Relaxed structures: P63mc GaN(10-10) on Pmn21 Cu2CdGeS4(110)

4 cells of GaN(10-10) on 1 of Cu2CdGeS4(110), with [1-210] along [001]; the film is strained by −1.4% and −3.0% in the plane and +1.5% along its normal. The learned potential PET-MAD placed the film on the substrate, for up to three pairs of terminations. DFT then relaxed up to 6 Å on each side of the interface, with the rest of the substrate held and the rest of the film rigid, and the same atoms of each slab alone.

The interface (10 Cd, 20 Cu, 56 Ga, 10 Ge, 56 N and 40 S atoms), relaxed in r2SCAN+rVV10:
192
Lattice="6.2783 0 0 0 10.0559 0 0 0 57.6" pbc="T T F"
S 3.681 6.527 7.259
S 0.933 9.046 7.76
Cd 6.039 6.879 7.902
Cu 3.032 8.419 8.244
S 3.924 3.092 8.419
Ge 3.186 5.097 8.918
S 0.922 4.998 9.037
Cu 5.995 3.115 9.11
S 4.125 9.801 9.574
Ge 0.086 9.658 9.725
S 0.978 1.604 10.096
Cu 3.282 1.81 10.162
S 4.011 5.828 10.904
Cu 0.019 6.036 10.878
S 0.642 8.197 11.349
Cd 3.191 8.198 11.345
Cd 0.041 2.449 12.302
S 3.792 2.433 12.287
Cu 3.161 4.595 12.657
S 0.893 4.804 12.653
Cu 0.022 8.986 13.407
S 4.032 9.016 13.614
Ge 3.202 1.016 13.924
S 0.962 0.902 14.058
S 4.102 5.558 14.498
Ge 0.063 5.443 14.632
S 0.893 7.5 14.942
Cu 3.161 7.53 15.149
S 4.032 1.656 15.903
Cu 0.022 1.865 15.899
S 0.645 4.041 16.284
Cd 3.186 4.028 16.299
Cd 0.047 8.275 17.219
S 3.785 8.262 17.234
Cu 3.161 0.382 17.618
S 0.893 0.591 17.615
Cu 0.022 4.773 18.369
S 4.032 4.803 18.576
Ge 3.202 6.859 18.886
S 0.962 6.745 19.02
S 4.102 1.344 19.459
Ge 0.063 1.23 19.593
S 0.893 3.286 19.903
Cu 3.161 3.317 20.11
S 4.032 7.498 20.864
Cu 0.022 7.707 20.861
S 0.645 9.883 21.245
Cd 3.186 9.87 21.26
S 3.785 4.049 22.195
Cd 0.047 4.061 22.18
Cu 3.161 6.225 22.58
S 0.893 6.434 22.576
Cu 0.022 0.559 23.33
S 4.032 0.59 23.537
Ge 3.202 2.646 23.847
S 0.962 2.532 23.981
S 4.102 7.187 24.421
Ge 0.063 7.073 24.555
S 0.893 9.129 24.865
Cu 3.161 9.159 25.072
S 4.032 3.285 25.826
Cu 0.022 3.494 25.822
S 0.672 5.636 26.204
Cd 3.221 5.672 26.259
S 3.822 9.898 27.089
Cd 0.096 10.01 27.188
Cu 3.182 1.981 27.512
S 0.938 2.326 27.53
Cu 0.122 6.119 28.443
S 4.131 6.484 28.556
S 1.054 8.155 28.699
Ge 3.251 8.537 28.776
S 4.225 3.214 29.139
Ge 0.092 2.736 29.603
Cu 2.95 5.01 29.752
S 0.823 4.829 30.247
S 0.723 0.77 30.443
S 4.208 9.596 30.446
Cd 3.01 1.765 30.746
Cu 0.531 7.771 30.759
N 0.272 7.739 32.614
N 0.246 2.644 32.734
N 3.373 2.694 32.682
Ga 0.281 4.463 32.729
N 3.375 7.539 32.67
Ga 3.433 9.379 32.708
Ga 0.293 9.655 32.683
Ga 3.389 4.547 32.84
Ga 4.974 7.105 33.51
N 1.898 0.141 33.561
N 4.965 0.138 33.56
Ga 1.801 2.07 33.602
Ga 4.963 2.063 33.559
N 1.801 5.182 33.61
N 5.003 5.184 33.553
Ga 1.817 7.101 33.565
N 4.955 2.646 35.436
Ga 4.98 4.559 35.443
N 1.82 7.677 35.435
N 4.986 7.669 35.404
Ga 1.846 9.59 35.431
Ga 4.983 9.586 35.424
N 1.835 2.645 35.46
Ga 1.826 4.559 35.469
N 0.271 0.136 36.365
N 3.415 0.127 36.371
Ga 3.403 2.049 36.38
Ga 0.252 2.057 36.37
N 0.258 5.169 36.379
N 3.408 5.171 36.368
Ga 0.259 7.095 36.37
Ga 3.408 7.098 36.352
N 0.263 2.647 38.211
N 3.402 2.647 38.211
Ga 0.265 4.572 38.217
Ga 3.404 4.572 38.217
N 0.263 7.675 38.211
N 3.402 7.675 38.211
Ga 0.265 9.6 38.217
Ga 3.404 9.6 38.217
N 1.834 0.132 39.171
N 4.973 0.132 39.171
Ga 1.833 2.057 39.164
Ga 4.972 2.057 39.164
N 1.834 5.16 39.171
N 4.973 5.16 39.171
Ga 1.833 7.085 39.164
Ga 4.972 7.085 39.164
N 1.833 2.647 41.007
N 4.972 2.647 41.007
Ga 1.834 4.572 41.013
Ga 4.973 4.572 41.013
N 1.833 7.675 41.007
N 4.972 7.675 41.007
Ga 1.834 9.6 41.013
Ga 4.973 9.6 41.013
N 0.265 0.132 41.967
N 3.404 0.132 41.967
Ga 0.264 2.057 41.96
Ga 3.403 2.057 41.96
N 0.265 5.16 41.967
N 3.404 5.16 41.967
Ga 0.264 7.085 41.96
Ga 3.403 7.085 41.96
N 0.263 2.647 43.803
N 3.402 2.647 43.803
Ga 0.265 4.572 43.81
Ga 3.404 4.572 43.81
N 0.263 7.675 43.803
N 3.402 7.675 43.803
Ga 0.265 9.6 43.81
Ga 3.404 9.6 43.81
N 1.834 0.132 44.763
N 4.973 0.132 44.763
Ga 1.833 2.057 44.756
Ga 4.972 2.057 44.756
N 1.834 5.16 44.763
N 4.973 5.16 44.763
Ga 1.833 7.085 44.756
Ga 4.972 7.085 44.756
N 1.833 2.656 46.595
N 4.973 2.656 46.595
Ga 1.836 4.583 46.616
Ga 4.975 4.583 46.616
N 1.833 7.684 46.595
N 4.973 7.684 46.595
Ga 1.836 9.611 46.616
Ga 4.975 9.611 46.616
Ga 0.265 2.04 47.498
Ga 3.404 2.04 47.498
Ga 0.265 7.068 47.498
Ga 3.404 7.068 47.498
N 0.266 0.128 47.562
N 3.405 0.128 47.562
N 0.266 5.155 47.562
N 3.405 5.155 47.562
N 0.266 2.669 49.385
N 3.405 2.669 49.385
N 0.266 7.697 49.385
N 3.405 7.697 49.385
Ga 0.267 4.582 49.481
Ga 3.407 4.582 49.481
Ga 0.267 9.61 49.481
Ga 3.407 9.61 49.481
Ga 1.835 1.893 50.068
Ga 4.975 1.893 50.068
Ga 1.835 6.921 50.068
Ga 4.975 6.921 50.068
N 1.836 0.111 50.36
N 4.975 0.111 50.36
N 1.836 5.139 50.36
N 4.975 5.139 50.36

The strained slab of P63mc GaN(10-10) alone (56 Ga and 56 N atoms), relaxed in r2SCAN+rVV10:
112
Lattice="6.2783 0 0 0 10.0559 0 0 0 32" pbc="T T F"
N 0.263 2.636 7.133
N 3.402 2.636 7.133
N 0.263 7.664 7.133
N 3.402 7.664 7.133
Ga 0.263 4.42 7.405
Ga 3.402 4.42 7.405
Ga 0.263 9.448 7.405
Ga 3.402 9.448 7.405
Ga 1.833 2.078 7.998
Ga 4.972 2.078 7.998
Ga 1.833 7.106 7.998
Ga 4.972 7.106 7.998
N 1.833 0.164 8.1
N 4.972 0.164 8.1
N 1.833 5.192 8.1
N 4.972 5.192 8.1
N 1.832 2.651 9.928
N 4.972 2.651 9.927
N 1.833 7.679 9.927
N 4.972 7.679 9.927
Ga 1.833 4.562 9.985
Ga 4.972 4.562 9.985
Ga 1.833 9.59 9.985
Ga 4.972 9.59 9.985
N 0.263 0.15 10.892
N 3.402 0.15 10.892
Ga 0.263 2.077 10.869
Ga 3.402 2.077 10.869
N 0.263 5.178 10.892
N 3.402 5.178 10.892
Ga 0.263 7.105 10.869
Ga 3.402 7.105 10.869
N 0.263 2.655 12.725
N 3.402 2.655 12.725
Ga 0.264 4.581 12.732
Ga 3.403 4.581 12.732
N 0.263 7.683 12.725
N 3.402 7.683 12.725
Ga 0.264 9.608 12.732
Ga 3.403 9.608 12.732
N 1.833 0.141 13.685
N 4.973 0.141 13.685
Ga 1.832 2.066 13.678
Ga 4.971 2.066 13.678
N 1.833 5.169 13.685
N 4.973 5.169 13.685
Ga 1.832 7.094 13.678
Ga 4.971 7.094 13.678
N 1.832 2.655 15.521
N 4.971 2.655 15.521
Ga 1.833 4.581 15.528
Ga 4.973 4.581 15.528
N 1.832 7.683 15.521
N 4.971 7.683 15.521
Ga 1.833 9.608 15.528
Ga 4.973 9.608 15.528
N 0.264 0.141 16.481
N 3.403 0.141 16.481
Ga 0.263 2.066 16.474
Ga 3.402 2.066 16.474
N 0.264 5.169 16.481
N 3.403 5.169 16.481
Ga 0.263 7.094 16.474
Ga 3.402 7.094 16.474
N 0.263 2.655 18.317
N 3.402 2.655 18.317
Ga 0.264 4.581 18.324
Ga 3.403 4.581 18.324
N 0.263 7.683 18.317
N 3.402 7.683 18.317
Ga 0.264 9.608 18.324
Ga 3.403 9.608 18.324
N 1.833 0.141 19.277
N 4.973 0.141 19.277
Ga 1.832 2.066 19.27
Ga 4.971 2.066 19.27
N 1.833 5.169 19.277
N 4.973 5.169 19.277
Ga 1.832 7.094 19.27
Ga 4.971 7.094 19.27
N 1.833 2.665 21.11
N 4.972 2.665 21.11
Ga 1.835 4.592 21.13
Ga 4.974 4.592 21.13
N 1.833 7.693 21.11
N 4.972 7.693 21.11
Ga 1.835 9.62 21.13
Ga 4.974 9.62 21.13
Ga 0.264 2.049 22.012
Ga 3.403 2.049 22.012
Ga 0.264 7.077 22.012
Ga 3.403 7.077 22.012
N 0.266 0.136 22.077
N 3.405 0.136 22.077
N 0.266 5.164 22.077
N 3.405 5.164 22.077
N 0.266 2.678 23.9
N 3.405 2.678 23.9
N 0.266 7.706 23.9
N 3.405 7.706 23.9
Ga 0.267 4.591 23.996
Ga 3.406 4.591 23.996
Ga 0.267 9.619 23.996
Ga 3.406 9.619 23.996
Ga 1.835 1.902 24.582
Ga 4.974 1.902 24.582
Ga 1.835 6.93 24.582
Ga 4.974 6.93 24.582
N 1.835 0.12 24.874
N 4.975 0.12 24.874
N 1.835 5.148 24.874
N 4.975 5.148 24.874
